Relaxed surfaces of RuNi2TaRe2O11F (Amm2)

Miller indices refer to the conventional cell with roughly a = 8.7 Å, b = 6.8 Å, c = 6.6 Å. A slab's termination, or an adsorbate's site, needn't be the most stable one. Unless it was free, the lattice is the bulk crystal's, which may come from another functional.

A (010) slab with H added as an adsorbate (3 F, 1 H, 6 Ni, 33 O, 6 Re, 3 Ru and 3 Ta atoms, net moment 11 μB), relaxed in RPBE with the first 36 atoms held:
55
Lattice="6.7325 0 0 0 8.8203 0 0 0 24.7849" pbc="T T F"
O 0.001 0 6.181
O 0.012 2.841 6.418
O 0.012 5.98 6.418
O 4.611 4.41 7.536
Re 0.034 1.333 7.639
O 4.824 1.365 7.65
F 1.997 4.41 7.589
Ta 6.511 4.41 7.582
Re 0.034 7.487 7.639
O 4.824 7.455 7.65
O 1.928 1.353 7.664
O 1.928 7.467 7.664
Ru 3.395 0 7.774
Ni 3.432 2.85 7.833
Ni 3.432 5.97 7.833
O 6.713 2.906 8.96
O 6.713 5.914 8.96
O 0.004 0 9.144
O 3.373 0 9.684
O 3.345 2.89 9.844
O 3.345 5.93 9.844
Ru 6.727 0 11.142
O 1.474 1.356 11.142
Re 3.365 1.391 11.142
O 5.254 1.365 11.142
Ni 0.003 2.841 11.142
O 1.266 4.41 11.142
Ta 3.113 4.41 11.142
F 5.293 4.41 11.142
Ni 0.003 5.979 11.142
Re 3.365 7.43 11.142
O 1.474 7.464 11.142
O 5.254 7.455 11.142
O 3.345 2.89 12.441
O 3.345 5.93 12.441
O 3.373 0 12.601
O 0.001 8.816 13.176
O 6.674 5.913 13.292
O 6.725 2.888 13.432
Ni 3.421 2.833 14.455
Ni 3.408 5.981 14.464
Ru 3.385 8.817 14.527
Ta 6.498 4.507 14.552
O 1.921 7.453 14.648
Re 0.027 1.271 14.673
O 1.922 1.351 14.675
O 4.837 1.356 14.701
F 1.958 4.411 14.699
O 4.613 4.411 14.734
Re 0.019 7.513 14.739
O 4.83 7.461 14.676
O 0.011 5.957 15.898
O 0.035 2.87 16.002
O 0.021 8.794 16.194
H 6.439 2.745 16.905

A (010) slab with OH added as an adsorbate (3 F, 1 H, 6 Ni, 34 O, 6 Re, 3 Ru and 3 Ta atoms, net moment 13 μB), relaxed in RPBE with the first 36 atoms held:
56
Lattice="6.7325 0 0 0 8.8203 0 0 0 24.7849" pbc="T T F"
O 0.001 0 6.181
O 0.012 2.841 6.418
O 0.012 5.98 6.418
O 4.611 4.41 7.536
Re 0.034 1.333 7.639
O 4.824 1.365 7.65
F 1.997 4.41 7.589
Ta 6.511 4.41 7.582
Re 0.034 7.487 7.639
O 4.824 7.455 7.65
O 1.928 1.353 7.664
O 1.928 7.467 7.664
Ru 3.395 0 7.774
Ni 3.432 2.85 7.833
Ni 3.432 5.97 7.833
O 6.713 2.906 8.96
O 6.713 5.914 8.96
O 0.004 0 9.144
O 3.373 0 9.684
O 3.345 2.89 9.844
O 3.345 5.93 9.844
Ru 6.727 0 11.142
O 1.474 1.356 11.142
Re 3.365 1.391 11.142
O 5.254 1.365 11.142
Ni 0.003 2.841 11.142
O 1.266 4.41 11.142
Ta 3.113 4.41 11.142
F 5.293 4.41 11.142
Ni 0.003 5.979 11.142
Re 3.365 7.43 11.142
O 1.474 7.464 11.142
O 5.254 7.455 11.142
O 3.345 2.89 12.441
O 3.345 5.93 12.441
O 3.373 0 12.601
O 0.011 0.003 13.119
O 6.707 2.885 13.319
O 6.716 5.922 13.317
Ni 3.418 2.847 14.437
Ni 3.439 5.976 14.443
Re 0.035 1.332 14.613
O 1.934 1.371 14.599
O 4.825 1.377 14.631
O 4.828 7.442 14.569
Re 0.04 7.479 14.607
O 1.915 7.463 14.618
F 1.99 4.412 14.665
O 4.607 4.403 14.733
Ta 6.509 4.408 14.736
Ru 3.402 8.811 14.683
O 0.019 2.845 15.86
O 6.73 5.971 15.856
O 6.707 0.003 16.058
O 3.389 8.708 16.602
H 3.934 0.589 17.008

A (010) slab (3 F, 6 Ni, 33 O, 6 Re, 3 Ru and 3 Ta atoms, net moment 12 μB), relaxed in RPBE with the first 36 atoms held:
54
Lattice="6.7325 0 0 0 8.8203 0 0 0 24.7849" pbc="T T F"
O 0.001 0 6.181
O 0.012 2.841 6.418
O 0.012 5.98 6.418
O 4.611 4.41 7.536
Re 0.034 1.333 7.639
O 4.824 1.365 7.65
F 1.997 4.41 7.589
Ta 6.511 4.41 7.582
Re 0.034 7.487 7.639
O 4.824 7.455 7.65
O 1.928 1.353 7.664
O 1.928 7.467 7.664
Ru 3.395 0 7.774
Ni 3.432 2.85 7.833
Ni 3.432 5.97 7.833
O 6.713 2.906 8.96
O 6.713 5.914 8.96
O 0.004 0 9.144
O 3.373 0 9.684
O 3.345 2.89 9.844
O 3.345 5.93 9.844
Ru 6.727 0 11.142
O 1.474 1.356 11.142
Re 3.365 1.391 11.142
O 5.254 1.365 11.142
Ni 0.003 2.841 11.142
O 1.266 4.41 11.142
Ta 3.113 4.41 11.142
F 5.293 4.41 11.142
Ni 0.003 5.979 11.142
Re 3.365 7.43 11.142
O 1.474 7.464 11.142
O 5.254 7.455 11.142
O 3.345 2.89 12.441
O 3.345 5.93 12.441
O 3.373 0 12.601
O 0.003 0 13.142
O 6.709 2.906 13.324
O 6.709 5.914 13.323
Ru 3.394 0 14.511
Ni 3.427 2.85 14.453
Ni 3.43 5.97 14.452
Re 0.031 1.332 14.647
O 1.926 1.353 14.621
O 4.821 1.366 14.636
Re 0.032 7.487 14.646
O 1.926 7.467 14.621
O 4.822 7.454 14.637
F 1.993 4.409 14.687
O 4.608 4.41 14.749
Ta 6.508 4.41 14.698
O 0.011 2.84 15.866
O 0.011 5.978 15.865
O 6.73 0 16.105
